Relaxed structures from a DFT study of these cases:
- (cyclopentadienyl)tris(dimethylamido)hafnium adsorbed on a full inhibitor layer of octylphosphonic acid (bound by OctPO3H2 → PC8H18O3* + ½ H2; 5.4 per nm²) on bare W(110)
- the reaction [C8H18O3P]H* + HfCp(NMe2)3 → [C8H18O3P]Hf(C5H5)(NMe2)2* + HNMe2 (HfCp(NMe2)3 = (cyclopentadienyl)tris(dimethylamido)hafnium) at a full inhibitor layer of octylphosphonic acid (bound by OctPO3H2 → PC8H18O3* + ½ H2; 5.4 per nm²) on bare W(110)
- the reaction HfCp(NMe2)3 → C11H22HfN3* + H* (by C-H scission; HfCp(NMe2)3 = (cyclopentadienyl)tris(dimethylamido)hafnium) at a full inhibitor layer of octylphosphonic acid (bound by OctPO3H2 → PC8H18O3* + ½ H2; 5.4 per nm²) on bare W(110)
- the reaction HfCp(NMe2)3 → Hf(C5H5)(NMe2)2* + NMe2* (HfCp(NMe2)3 = (cyclopentadienyl)tris(dimethylamido)hafnium) at a full inhibitor layer of octylphosphonic acid (bound by OctPO3H2 → PC8H18O3* + ½ H2; 5.4 per nm²) on bare W(110)
- (cyclopentadienyl)tris(dimethylamido)hafnium adsorbed on a full inhibitor layer of octylphosphonic acid (bound by OctPO3H2 → PC8H18O3* + ½ H2; 5.4 per nm²), less one molecule per cell, on bare W(110)
- the reaction [C8H17O3P]H* + HfCp(NMe2)3 → [C8H17O3P]Hf(C5H5)(NMe2)2* + HNMe2 (HfCp(NMe2)3 = (cyclopentadienyl)tris(dimethylamido)hafnium) at a full inhibitor layer of octylphosphonic acid (bound by OctPO3H2 → PC8H18O3* + ½ H2; 5.4 per nm²), less one molecule per cell, on bare W(110)
- the reaction HfCp(NMe2)3 → C11H22HfN3* + H* (by C-H scission; HfCp(NMe2)3 = (cyclopentadienyl)tris(dimethylamido)hafnium) at a full inhibitor layer of octylphosphonic acid (bound by OctPO3H2 → PC8H18O3* + ½ H2; 5.4 per nm²), less one molecule per cell, on bare W(110)
- the reaction HfCp(NMe2)3 → Hf(C5H5)(NMe2)2* + NMe2* (HfCp(NMe2)3 = (cyclopentadienyl)tris(dimethylamido)hafnium) at a full inhibitor layer of octylphosphonic acid (bound by OctPO3H2 → PC8H18O3* + ½ H2; 5.4 per nm²), less one molecule per cell, on bare W(110)

They can include metastable forms and reference structures, such as a clean host or a free molecule. Learned potentials proposed many of the starting structures, and made any amorphous part.

A slab (C67H149HfN3O21P7W84), relaxed in r2SCAN+rVV10 with the first 42 atoms held:
332
Lattice="12.9382 0 0 -5.9863 11.47 0 0 0 40" pbc="T T F"
W 3.862 0.273 6
W 11.586 0.819 6
W 6.373 1.365 6
W 1.159 1.912 6
W 8.883 2.458 6
W 3.669 3.004 6
W -1.545 3.55 6
W 6.179 4.096 6
W 0.965 4.643 6
W 8.69 5.189 6
W 3.476 5.735 6
W -1.738 6.281 6
W 5.986 6.827 6
W 0.772 7.374 6
W 8.497 7.92 6
W 3.283 8.466 6
W -1.931 9.012 6
W 5.793 9.558 6
W 0.579 10.104 6
W -4.635 10.651 6
W 3.09 11.197 6
W 0 0 8.235
W 7.724 0.546 8.235
W 2.51 1.092 8.235
W 10.235 1.639 8.235
W 5.021 2.185 8.235
W -0.193 2.731 8.235
W 7.531 3.277 8.235
W 2.317 3.823 8.235
W 10.042 4.37 8.235
W 4.828 4.916 8.235
W -0.386 5.462 8.235
W 7.338 6.008 8.235
W 2.124 6.554 8.235
W -3.09 7.101 8.235
W 4.635 7.647 8.235
W -0.579 8.193 8.235
W 7.145 8.739 8.235
W 1.931 9.285 8.235
W -3.283 9.832 8.235
W 4.441 10.378 8.235
W -0.772 10.924 8.235
W 3.666 3.01 10.449
W 8.479 7.902 10.447
W 3.87 0.293 10.458
W 11.59 0.823 10.469
W 6.371 1.356 10.482
W 1.162 1.926 10.477
W 8.885 2.448 10.475
W -1.542 3.555 10.461
W 6.182 4.084 10.457
W 0.962 4.652 10.473
W 8.687 5.186 10.466
W 3.462 5.745 10.472
W -1.74 6.284 10.475
W 5.981 6.827 10.474
W 0.777 7.377 10.483
W 3.291 8.467 10.478
W -1.938 9.012 10.47
W 5.79 9.559 10.483
W 0.576 10.1 10.469
W -4.626 10.655 10.458
W 3.094 11.187 10.468
W 0.025 0.023 12.636
W 7.708 0.524 12.649
W 2.519 1.122 12.632
W 10.232 1.626 12.627
W 10.053 4.355 12.632
W 4.823 4.87 12.589
W -0.405 5.493 12.641
W 7.151 8.755 12.63
W 1.948 9.284 12.637
W -3.3 9.844 12.562
W 5.049 2.157 12.7
W -0.182 2.75 12.689
W 7.556 3.26 12.676
W 2.333 3.867 12.652
W 7.325 6.003 12.681
W 2.115 6.589 12.716
W -3.132 7.094 12.671
W 4.662 7.612 12.668
W -0.598 8.214 12.67
W 4.474 10.366 12.702
W -0.814 10.88 12.703
O 5.289 1.983 14.775
O 0.02 2.829 14.845
O 7.739 3.216 14.836
O 4.818 4.783 14.827
O 7.106 5.889 14.823
O -3.068 6.987 14.79
O -0.782 10.922 14.844
O -5.886 11.464 14.805
O 7.473 0.466 14.908
O 2.389 3.873 14.86
O 10.108 4.189 14.857
O -0.787 8.108 14.869
O 2.075 9.448 14.854
O 2.169 1.376 15.035
O 9.856 1.72 15.012
O -0.802 5.624 14.972
O 5.005 7.318 15.016
H 6.14 8.251 15.042
O 6.875 8.973 14.991
O 4.727 10.387 14.951
H 1.453 0.663 15.071
H 9.172 1.008 15.064
H 3.876 4.583 15.103
H -1.392 4.818 15.072
O 2.16 6.972 15.136
H 1.82 10.411 15.084
P 5.957 0.703 15.289
P -1.662 6.949 15.33
P 1.447 2.788 15.358
P 9.147 3.137 15.364
P 5.703 5.999 15.362
P 6.177 10.366 15.379
P 2.065 8.248 15.903
H 0.014 8.519 16.042
H 4.266 8.316 16.717
O 0.762 8.496 16.74
C 5.915 0.909 17.087
C 1.382 2.837 17.149
C 5.771 5.688 17.132
C -1.787 6.952 17.127
C 3.307 8.594 17.148
H -4.444 11.001 17.117
H 6.013 1.991 17.236
H 3.537 2.643 17.231
C 9.124 3.188 17.168
H 5.792 4.593 17.202
H -4.746 9.284 17.214
C 6.388 10.47 17.162
H 7.883 6.035 17.254
H 0.182 6.071 17.328
H 3.307 9.686 17.252
H 4.901 0.643 17.409
H 11.233 2.742 17.353
H 0.636 3.582 17.439
H 9.127 4.25 17.438
H -2.813 6.657 17.366
H -1.691 7.998 17.438
H 7.955 0.347 17.491
H 1.002 1.86 17.473
H 8.167 2.779 17.505
H 6.031 11.459 17.471
H 4.837 6.016 17.598
H 5.743 9.732 17.643
C -5.092 10.254 17.589
H 10.181 1.382 17.659
H 2.928 4.213 17.717
C 10.29 2.458 17.836
C 2.734 3.136 17.791
C 6.958 0.168 17.915
H -1.127 5.041 17.873
C -0.77 6.079 17.865
C 6.993 6.253 17.854
H 6.938 7.347 17.916
H 0.801 10.56 17.857
H 3.038 6.854 18.422
C 3.104 7.945 18.519
H 5.203 8.009 18.969
H 2.154 8.27 18.952
C -4.923 10.312 19.102
H -2.8 10.703 19.106
C 2.782 2.695 19.246
H 7.124 4.551 19.152
C 7.119 5.646 19.246
H -0.13 7.584 19.233
H -3.216 9.004 19.207
H 2.712 1.599 19.289
C 10.37 2.721 19.336
C -0.539 6.567 19.284
C 6.953 0.614 19.372
H 7.157 1.693 19.425
H 4.922 2.868 19.385
H 9.252 5.82 19.428
C 4.262 8.319 19.44
H -0.504 2.15 19.523
H 10.531 3.793 19.512
H 1.336 5.536 19.515
H 4.312 9.413 19.516
H -5.216 11.305 19.468
H 7.319 9.603 19.572
C -3.506 9.999 19.568
H 5.946 0.482 19.791
H 9.406 2.48 19.802
H 1.9 3.076 19.778
H 6.222 5.884 19.834
H -1.496 6.65 19.813
H 2.973 11.423 19.784
H 11.304 0.851 19.855
C 11.478 1.925 20.014
C 4.037 3.154 19.967
H 4.047 4.252 20.009
C 8.359 6.076 20.013
C 0.404 5.679 20.079
H 8.375 7.169 20.123
H -0.038 4.679 20.19
H 1.729 10.267 20.232
C 1.974 11.338 20.235
H 4.154 6.639 20.787
C 4.213 7.734 20.843
C -3.369 10.051 21.084
H 6.342 7.807 21.161
H -1.669 8.729 21.217
H -1.247 10.431 21.213
H 4.225 1.494 21.321
H 8.385 4.33 21.267
H 1.184 7.242 21.323
C 4.152 2.59 21.374
C 8.452 5.42 21.386
C 0.72 6.254 21.45
H 3.299 8.063 21.352
H -3.651 11.05 21.44
C 11.61 2.193 21.509
H -2.346 5.415 21.548
H -4.097 9.359 21.532
H 0.755 1.677 21.637
H 6.261 2.962 21.567
C -1.978 9.709 21.603
C 8.01 0.369 21.672
H 8.314 1.425 21.68
H -1.177 3.268 21.675
C 5.429 8.138 21.671
H 5.488 9.234 21.708
H 2.564 5.186 21.767
H 3.23 2.805 21.931
H 12.611 0.343 21.981
H 10.667 1.94 22.012
H 7.58 5.709 21.988
H -0.219 6.435 21.988
H 6.996 0.349 22.091
C -0.182 1.42 22.15
C 5.342 3.14 22.14
C 9.731 5.755 22.138
H 3.967 11.036 22.133
H 5.248 4.233 22.22
H -3.101 6.846 22.224
C 1.624 5.377 22.301
H 1.154 4.393 22.442
H 2.633 9.985 22.575
C 2.956 11.035 22.566
H 5.352 6.493 23.056
C 5.413 7.589 23.089
C -1.918 9.696 23.126
H -0.173 8.421 23.33
H 5.609 1.452 23.427
H 9.639 4.046 23.432
H 0.189 10.145 23.379
C 5.486 2.537 23.528
C 9.798 5.127 23.524
H 2.407 6.971 23.502
H 7.534 7.61 23.464
H -2.641 8.955 23.493
H -2.262 10.668 23.504
C -0.024 1.679 23.643
H 4.5 7.924 23.596
H -0.988 4.935 23.66
C 1.926 5.998 23.658
C -0.538 9.388 23.688
H 2.095 1.233 23.772
H 0.101 2.756 23.811
H 7.592 2.959 23.771
C 6.618 7.999 23.927
H 6.713 9.092 23.909
C 9.01 0.078 23.999
H 9.355 1.119 23.994
H 4.553 2.681 24.086
H 3.767 4.931 24.066
H 8.97 5.505 24.135
H -4.934 11.32 24.102
C 1.157 0.929 24.247
H 11.989 1.399 24.159
C -1.813 5.381 24.223
H 0.981 6.211 24.168
C 6.653 3.122 24.305
H -1.606 6.453 24.306
H 7.998 0.099 24.423
H 6.533 4.202 24.432
C 2.804 5.127 24.543
H 4.951 10.674 24.475
H 2.329 4.161 24.737
H -0.543 9.359 24.781
H 3.575 9.675 24.937
C 3.935 10.705 24.879
H -1.794 4.954 25.228
H 1.25 1.116 25.319
H 6.751 2.676 25.298
H 5.354 0.566 25.388
H 6.429 6.424 25.405
C 6.511 7.514 25.366
H 3.002 5.603 25.507
H 1.558 8.147 25.589
H -3.203 9.548 25.591
H 5.619 7.926 25.845
H 3.754 0.047 25.921
H 3.993 11.094 25.898
H 7.377 7.807 25.962
C 4.692 0.483 26.261
H 0.284 6.172 26.347
H -2.572 7.05 26.316
H 4.486 1.51 26.602
C 1.494 8.535 26.617
C -3.229 9.157 26.597
H 1.513 9.624 26.558
H 7.237 0.501 26.975
C -2.905 7.835 26.977
H 2.404 8.206 27.144
C 0.277 6.625 27.35
N 0.297 8.07 27.29
N -0.681 11.161 27.303
C 6.5 0.366 27.784
C -3.605 9.87 27.761
H -3.895 10.91 27.802
H 1.159 6.236 27.883
H -0.609 6.261 27.875
Hf -1.129 9.313 28.057
H 6.263 1.369 28.17
C -3.069 7.733 28.378
H 0.991 11.268 28.584
C -3.504 8.992 28.862
H -2.889 6.854 28.98
H -3.709 9.235 29.894
H 1.036 8.021 29.963
N -0.451 9.493 29.973
H -1.805 11.062 30.331
C 0.573 8.731 30.65
C -1.056 10.464 30.859
H 1.364 9.387 31.046
H -0.306 11.164 31.258
H 0.169 8.167 31.505
H -1.551 9.992 31.722

A slab (C67H149HfN3O21P7W84), relaxed in r2SCAN+rVV10 with the first 42 atoms held:
332
Lattice="12.9382 0 0 -5.9863 11.47 0 0 0 40" pbc="T T F"
W 3.862 0.273 6
W 11.586 0.819 6
W 6.373 1.365 6
W 1.159 1.912 6
W 8.883 2.458 6
W 3.669 3.004 6
W -1.545 3.55 6
W 6.179 4.096 6
W 0.965 4.643 6
W 8.69 5.189 6
W 3.476 5.735 6
W -1.738 6.281 6
W 5.986 6.827 6
W 0.772 7.374 6
W 8.497 7.92 6
W 3.283 8.466 6
W -1.931 9.012 6
W 5.793 9.558 6
W 0.579 10.104 6
W -4.635 10.651 6
W 3.09 11.197 6
W 0 0 8.235
W 7.724 0.546 8.235
W 2.51 1.092 8.235
W 10.235 1.639 8.235
W 5.021 2.185 8.235
W -0.193 2.731 8.235
W 7.531 3.277 8.235
W 2.317 3.823 8.235
W 10.042 4.37 8.235
W 4.828 4.916 8.235
W -0.386 5.462 8.235
W 7.338 6.008 8.235
W 2.124 6.554 8.235
W -3.09 7.101 8.235
W 4.635 7.647 8.235
W -0.579 8.193 8.235
W 7.145 8.739 8.235
W 1.931 9.285 8.235
W -3.283 9.832 8.235
W 4.441 10.378 8.235
W -0.772 10.924 8.235
W 8.479 7.903 10.445
W 3.866 0.288 10.453
W 11.59 0.821 10.464
W 6.371 1.356 10.471
W 1.164 1.929 10.48
W 8.888 2.452 10.465
W 3.668 3.01 10.456
W -1.538 3.557 10.458
W 6.185 4.088 10.457
W 0.97 4.658 10.483
W 8.692 5.188 10.463
W 3.463 5.74 10.476
W -1.736 6.287 10.474
W 5.98 6.825 10.475
W 0.78 7.381 10.492
W 3.284 8.459 10.492
W -1.941 9.013 10.469
W 5.785 9.556 10.482
W 0.573 10.095 10.469
W -4.631 10.653 10.457
W 3.088 11.182 10.47
W 0.016 0.014 12.631
W 7.7 0.533 12.612
W 2.508 1.117 12.636
W 10.239 1.628 12.609
W 10.059 4.357 12.63
W 4.837 4.868 12.602
W -0.4 5.497 12.641
W 7.145 8.748 12.63
W -3.309 9.844 12.561
W 5.044 2.157 12.655
W -0.186 2.745 12.684
W 7.567 3.255 12.659
W 2.34 3.874 12.687
W 7.353 5.997 12.673
W -3.123 7.097 12.672
W 4.669 7.591 12.669
W -0.605 8.224 12.676
W 1.934 9.3 12.685
W 4.461 10.358 12.699
W -0.83 10.896 12.685
W 2.121 6.596 12.775
O 5.291 2.066 14.838
O -0.028 2.764 14.834
O 7.764 3.137 14.844
O 2.325 3.826 14.819
O 7.268 5.88 14.821
O -3.06 6.976 14.79
O 2.002 9.469 14.836
O -5.898 11.432 14.799
O 10.098 4.184 14.865
O 4.941 4.711 14.861
O -0.796 8.107 14.856
O -0.88 10.975 14.874
O 7.408 0.465 14.979
O 2.154 1.34 15.012
O 9.988 1.727 14.95
H 5.213 3.77 15.046
O -0.794 5.62 14.969
O 2.169 6.956 15.002
O 6.841 8.944 14.968
O 4.705 10.396 14.952
H 1.612 10.918 15.048
H 1.454 0.616 15.062
H 9.528 0.884 15.115
H -1.376 4.812 15.074
O 5.093 7.182 15.066
H 6.133 8.188 15.053
P 5.837 0.735 15.35
P 1.407 2.75 15.337
P -1.655 6.945 15.335
P 9.181 3.086 15.352
P 5.87 5.906 15.383
P 6.159 10.337 15.371
P 2.081 8.25 15.781
H 0.05 8.465 16.077
H 4.301 8.293 16.604
O 0.813 8.367 16.724
C 3.336 8.529 17.04
C 5.837 0.889 17.147
C 1.356 2.781 17.132
C 5.951 5.551 17.144
C -1.767 6.943 17.137
H -4.437 10.89 17.091
H 3.509 2.586 17.206
C 9.164 3.068 17.156
H 6.002 4.454 17.195
H -4.787 9.18 17.17
H 3.307 9.612 17.21
C 6.382 10.419 17.151
H 5.988 1.957 17.342
H 11.265 2.58 17.312
H 8.05 5.94 17.333
H 0.179 6.016 17.343
H 0.974 1.8 17.443
H 0.613 3.523 17.436
H -2.801 6.685 17.38
H 7.86 0.219 17.468
H 4.821 0.653 17.481
H 8.203 2.661 17.484
H 9.182 4.12 17.462
H -1.63 7.984 17.451
H 6.061 11.415 17.473
H 10.191 1.233 17.609
H 4.997 5.831 17.599
H 5.718 9.698 17.631
C -5.102 10.154 17.56
H 2.907 4.14 17.732
C 10.322 2.305 17.799
C 2.71 3.064 17.782
H 0.666 10.47 17.82
C 6.869 0.068 17.914
H -1.161 5.003 17.854
C -0.778 6.032 17.87
C 7.138 6.121 17.912
H 7.057 7.211 18.006
H 3.122 6.711 18.205
C 3.148 7.796 18.369
H 2.181 8.058 18.811
H 5.237 7.895 18.866
H -2.784 10.488 19.025
C -4.921 10.193 19.07
H 2.667 1.479 19.23
C 2.754 2.576 19.224
H 7.245 4.381 19.157
H -3.273 8.812 19.189
C 10.42 2.543 19.301
C 7.228 5.472 19.288
C -0.548 6.484 19.304
H -0.144 7.504 19.28
C 4.277 8.156 19.329
C 6.926 0.471 19.381
H -0.467 1.921 19.448
H 4.898 2.712 19.392
H -5.176 11.193 19.446
H 7.145 1.547 19.452
H 10.602 3.61 19.49
H 1.351 5.496 19.526
H 9.351 5.659 19.543
H 4.296 9.247 19.458
H 7.302 9.505 19.542
C -3.512 9.83 19.521
H 2.957 11.258 19.682
H 5.938 0.339 19.841
H 11.315 0.65 19.799
H 9.455 2.313 19.773
H 1.875 2.95 19.767
H -1.505 6.547 19.838
H 6.31 5.683 19.851
C 11.519 1.718 19.957
C 4.011 2.985 19.976
H 4.037 4.079 20.069
H -0.013 4.563 20.116
C 0.403 5.58 20.074
C 8.439 5.876 20.113
H 1.73 10.098 20.165
C 1.98 11.168 20.177
H 8.44 6.962 20.283
H 4.178 6.412 20.588
C 4.209 7.504 20.7
C -3.349 9.932 21.03
H -1.195 10.095 21.03
H 6.326 7.602 21.09
H 3.272 7.783 21.198
H 4.14 1.259 21.252
H 8.419 4.062 21.26
H -1.79 8.467 21.287
H -3.558 10.962 21.345
C 11.684 1.981 21.447
C 4.102 2.352 21.358
C 8.492 5.142 21.447
H 1.095 7.09 21.437
C 0.673 6.077 21.487
H -4.114 9.312 21.518
C -1.977 9.517 21.543
C 8.08 0.179 21.616
H 8.375 1.238 21.623
H 0.805 1.373 21.556
H 6.222 2.639 21.593
H -1.051 3.048 21.607
H -2.313 5.128 21.642
C 5.39 7.889 21.586
H 5.427 8.982 21.685
H 2.562 5.079 21.765
H 12.605 0.087 21.903
H 3.183 2.569 21.919
H 10.738 1.774 21.963
H 7.607 5.4 22.043
H -0.28 6.18 22.021
H 4.064 10.865 21.993
H 7.087 0.146 22.083
C -0.139 1.155 22.075
C 5.303 2.822 22.164
C 9.756 5.411 22.25
H 5.246 3.911 22.296
H 1.179 4.165 22.332
C 1.602 5.179 22.289
H -3.08 6.489 22.442
H 2.761 9.794 22.474
C 3.071 10.848 22.462
H 5.267 6.167 22.864
C 5.333 7.259 22.968
C -1.849 9.708 23.047
H 0.319 9.698 23.149
H -1.97 10.772 23.285
H 5.509 1.068 23.383
H 9.586 3.59 23.368
H 7.442 7.241 23.413
H -0.416 8.127 23.442
C 5.412 2.151 23.526
H 4.404 7.567 23.465
H -2.69 9.201 23.535
C 0.04 1.401 23.567
H -0.994 4.372 23.636
C 9.8 4.647 23.567
C -0.534 9.2 23.62
H 2.124 0.816 23.707
H 0.244 2.464 23.737
C 1.849 5.682 23.706
H 2.278 6.691 23.657
H 7.526 2.517 23.806
H 9.558 0.911 23.883
C 6.511 7.601 23.869
H 6.614 8.691 23.938
C 3.172 11.359 23.892
H 3.741 4.672 24.03
H -4.997 10.969 24
H 12.036 1.187 24.085
H 4.477 2.298 24.079
C 1.163 0.566 24.167
H 8.997 5.002 24.224
H 0.889 5.788 24.22
C 6.586 2.667 24.342
C -1.795 4.759 24.271
H 2.163 11.439 24.312
H 5.042 10.374 24.381
H 6.487 3.74 24.532
C 2.763 4.768 24.509
H -1.549 5.798 24.502
H 2.336 3.763 24.589
H -0.476 9.376 24.697
C 4.031 10.474 24.784
H 3.605 9.469 24.857
H -2.453 7.664 25.063
H 1.256 0.73 25.244
H -1.775 4.195 25.207
H 6.239 5.924 25.212
H 6.667 2.161 25.307
C 6.352 7.011 25.263
H 2.926 5.143 25.522
H 4.803 0.173 25.565
H 5.456 7.408 25.749
H -3.709 9.905 25.797
H 4.112 10.875 25.796
H 7.207 7.231 25.901
H -0.022 7.331 26.004
C -2.993 7.807 25.987
H 1.034 10.568 25.959
C -3.657 8.997 26.378
C 4.639 0.019 26.644
H 3.562 0.004 26.82
H 0.214 5.739 26.75
H 1.49 6.967 26.833
C 0.4 6.818 26.875
H -2.769 5.844 27.013
C -3.166 6.848 27.011
C 0.726 10.394 27.002
N -0.714 10.277 27.121
H 5.04 0.907 27.157
H 1.222 9.489 27.354
C -4.227 8.778 27.65
H 1.11 11.244 27.59
C 9.021 7.452 28.045
Hf -1.688 8.668 27.959
N -0.161 7.334 28.106
H -4.788 9.498 28.227
H 8.734 6.978 28.972
H 0.203 5.583 29.236
C 0.388 6.668 29.264
H 1.478 6.805 29.326
H 0.034 9.867 29.783
N -1.966 9.193 29.909
H -0.058 7.063 30.177
H -3.932 8.689 30.45
C -0.807 9.862 30.482
H -1.028 10.907 30.743
C -3.046 9.167 30.866
H -3.328 10.183 31.183
H -0.47 9.356 31.399
H -2.763 8.617 31.776

A slab (C56H126O21P7W84), relaxed in r2SCAN+rVV10 with the first 42 atoms held:
294
Lattice="12.9382 0 0 -5.9863 11.47 0 0 0 32.5" pbc="T T F"
W 3.862 0.273 6
W 11.586 0.819 6
W 6.373 1.365 6
W 1.159 1.912 6
W 8.883 2.458 6
W 3.669 3.004 6
W -1.545 3.55 6
W 6.179 4.096 6
W 0.965 4.643 6
W 8.69 5.189 6
W 3.476 5.735 6
W -1.738 6.281 6
W 5.986 6.827 6
W 0.772 7.374 6
W 8.497 7.92 6
W 3.283 8.466 6
W -1.931 9.012 6
W 5.793 9.558 6
W 0.579 10.104 6
W -4.635 10.651 6
W 3.09 11.197 6
W 0 0 8.235
W 7.724 0.546 8.235
W 2.51 1.092 8.235
W 10.235 1.639 8.235
W 5.021 2.185 8.235
W -0.193 2.731 8.235
W 7.531 3.277 8.235
W 2.317 3.823 8.235
W 10.042 4.37 8.235
W 4.828 4.916 8.235
W -0.386 5.462 8.235
W 7.338 6.008 8.235
W 2.124 6.554 8.235
W -3.09 7.101 8.235
W 4.635 7.647 8.235
W -0.579 8.193 8.235
W 7.145 8.739 8.235
W 1.931 9.285 8.235
W -3.283 9.832 8.235
W 4.441 10.378 8.235
W -0.772 10.924 8.235
W 3.669 3.012 10.447
W 3.868 0.294 10.462
W 11.597 0.824 10.461
W 6.371 1.355 10.485
W 1.165 1.928 10.479
W 8.883 2.451 10.47
W -1.541 3.555 10.466
W 6.181 4.084 10.459
W 0.961 4.653 10.476
W 8.69 5.185 10.471
W 3.463 5.744 10.475
W -1.741 6.284 10.48
W 5.983 6.824 10.47
W 0.775 7.376 10.485
W 8.478 7.902 10.451
W 3.286 8.467 10.471
W -1.94 9.01 10.473
W 5.79 9.558 10.48
W 0.573 10.099 10.468
W -4.626 10.653 10.456
W 3.094 11.189 10.466
W 0.027 0.028 12.636
W 7.706 0.522 12.65
W 2.523 1.118 12.623
W 10.243 1.632 12.607
W 10.052 4.357 12.646
W 4.831 4.863 12.594
W -0.407 5.49 12.646
W 7.147 8.761 12.624
W 1.94 9.286 12.63
W -3.306 9.842 12.566
W 5.052 2.156 12.707
W -0.173 2.755 12.698
W 7.56 3.257 12.677
W 2.343 3.863 12.655
W 7.322 6.003 12.683
W 2.111 6.59 12.718
W -3.135 7.09 12.682
W 4.657 7.614 12.66
W -0.606 8.208 12.677
W 4.469 10.369 12.683
W -0.819 10.877 12.703
O 0.078 0.022 14.803
O 5.288 1.969 14.774
O 7.759 3.139 14.813
O 2.412 3.889 14.837
O 7.079 5.938 14.829
O -3.082 6.968 14.795
O 2.056 9.477 14.825
O -0.811 10.908 14.839
O 7.452 0.439 14.931
O 9.995 1.69 14.869
O 0.028 2.876 14.858
O 10.084 4.152 14.948
O 4.831 4.801 14.898
O 4.935 7.362 14.884
O -0.816 8.092 14.885
O -0.82 5.616 15.04
H 6.051 8.319 15.012
O 6.809 9.01 15.044
H 1.784 10.462 15.048
O 4.687 10.452 14.955
H 1.398 0.726 15.147
H 9.549 0.841 15.057
H 3.867 4.627 15.118
H -1.4 4.803 15.134
O 2.155 6.994 15.127
O 2.131 1.419 15.185
P 5.934 0.681 15.299
P 9.165 3.019 15.34
P 5.666 6.084 15.328
P 1.446 2.855 15.401
P -1.688 6.938 15.368
P 6.137 10.419 15.394
P 2.051 8.285 15.872
H -0.005 8.52 16.02
H 4.255 8.393 16.69
O 0.753 8.527 16.712
C 5.846 0.895 17.092
H 8.621 1.681 17.144
C 9.082 2.676 17.099
C 5.719 6.157 17.118
C 3.291 8.66 17.111
H -4.442 10.668 17.064
H 11.201 2.259 17.16
C 1.376 3.148 17.169
H 7.682 5.331 17.228
C -1.877 6.988 17.164
H 3.276 9.752 17.197
C 6.329 10.585 17.177
H 4.78 0.888 17.336
H 6.188 1.925 17.252
H 3.536 3.13 17.33
H 1.151 4.216 17.267
H 5.981 7.2 17.331
H 12.128 0.17 17.408
H -2.874 6.578 17.362
H -1.93 8.054 17.419
H 4.711 5.997 17.514
H 7.859 9.092 17.468
H 0.523 2.604 17.583
H 8.382 3.358 17.575
H 0.176 6.481 17.614
H 1.652 11.282 17.607
H 6.417 4.206 17.708
H 5.559 10.007 17.692
C -5.215 10.163 17.657
C 10.425 2.67 17.817
C 6.743 5.25 17.784
H 2.75 1.696 17.95
C 2.664 2.788 17.904
H 0.183 10.409 17.948
H 10.723 3.702 18.024
H -0.965 5.204 17.962
C -0.819 6.287 18.016
C 0.63 11.405 17.989
H 3.03 6.938 18.404
C 3.078 8.03 18.487
H 10.23 0.82 18.903
H 2.114 8.346 18.895
H 5.169 8.179 18.977
C 10.374 1.887 19.124
H -2.849 10.323 19.108
C -5.004 10.46 19.136
C 6.964 5.643 19.24
H 0.938 0.076 19.299
C 2.719 3.363 19.313
H 2.771 4.459 19.26
H 7.25 6.704 19.271
C 6.687 0.415 19.434
H -0.43 1.821 19.378
H 8.968 4.866 19.376
C 4.204 8.425 19.436
H 7.1 1.434 19.456
C -0.863 6.746 19.468
H -0.704 7.833 19.497
H 4.83 3.018 19.56
H -3.658 8.836 19.572
H 4.205 9.517 19.56
H 9.495 2.196 19.704
C -3.691 9.927 19.694
H 7.103 10.034 19.714
H 5.674 0.495 19.846
H 1.786 3.133 19.844
H 6.019 5.567 19.794
H 1.17 6.201 19.887
H -1.866 6.575 19.887
H 2.532 10.855 19.864
C 11.621 2.083 19.966
H 7.734 3.772 19.982
C 8.033 4.828 19.953
C 3.897 2.825 20.108
H 3.809 1.731 20.166
H -1.215 3.152 20.196
H 0.006 4.977 20.34
C 0.181 6.061 20.339
C 1.546 10.987 20.326
H 1.098 9.985 20.372
H 4.109 6.678 20.68
C 4.148 7.769 20.804
H 11.636 0.217 21.04
H 6.271 7.859 21.13
H -1.372 9.986 21.242
C -3.508 10.283 21.164
C 11.637 1.292 21.264
H 8.586 6.38 21.332
H 3.221 8.05 21.318
H -3.483 11.376 21.268
C 8.301 5.319 21.369
C 4.01 3.386 21.517
H 4.16 4.474 21.471
H 10.318 4.58 21.507
H 0.823 1.471 21.556
C 7.715 0.058 21.738
H 8.13 1.075 21.681
C 5.352 8.135 21.663
H -4.393 9.95 21.724
H 10.715 1.49 21.827
H 6.089 2.884 21.769
C 0.214 6.571 21.772
H 0.426 7.649 21.767
H -2.309 8.597 21.759
H 5.394 9.226 21.788
C -2.264 9.692 21.813
H 3.061 3.237 22.049
H 7.37 5.275 21.952
C -0.098 1.638 22.129
H 9.107 3.474 22.131
C 9.388 4.536 22.091
H 3.605 10.547 22.103
H 6.737 0.163 22.222
H 2.227 5.916 22.155
H -0.781 6.465 22.224
C 5.141 2.75 22.31
H 4.977 1.665 22.355
H -0.122 2.712 22.353
C 1.244 5.856 22.637
C 2.637 10.668 22.605
H 1.002 4.786 22.683
H 2.213 9.657 22.689
H 5.287 6.382 22.896
C 5.348 7.471 23.029
H 7.022 11.259 23.207
H 7.475 7.492 23.334
C -2.103 10.125 23.265
H -1.995 11.216 23.302
C -0.025 0.858 23.433
H 0.014 9.681 23.428
C 9.656 5.038 23.504
H -3.015 6.102 23.463
H 4.439 7.759 23.572
C 5.285 3.295 23.723
H -1.234 4.347 23.663
H 5.471 4.373 23.674
H 2.085 1.208 23.783
H -3.026 9.896 23.811
H 9.283 0.768 23.909
C 6.572 7.806 23.871
H 11.968 0.972 23.977
H 7.357 2.708 23.982
H 1.621 7.473 23.999
H -1.035 8.382 23.984
H 6.647 8.895 23.978
C -0.918 9.468 23.958
C 2.863 11.235 23.999
H 8.73 4.981 24.087
C 1.348 6.412 24.052
C -2.18 4.256 24.205
C 1.133 1.309 24.311
H 4.333 3.178 24.254
H 10.509 3.192 24.256
H 4.731 10.201 24.373
C 6.4 2.615 24.504
H 3.352 5.686 24.451
H 0.362 6.378 24.529
H 1.896 11.368 24.496
H 6.195 1.548 24.619
H 1.018 2.361 24.587
C 2.359 5.659 24.905
C 3.764 10.357 24.857
H 2.076 4.609 25.009
H 3.312 9.374 25.017
H -0.804 9.816 24.987
H 1.199 0.726 25.232
H -2.014 4.61 25.224
H 6.476 6.068 25.164
C 6.534 7.157 25.247
H 6.518 3.042 25.502
H 7.423 7.398 25.833
H 5.658 7.489 25.81
H 3.949 10.802 25.837
H 2.439 6.083 25.909
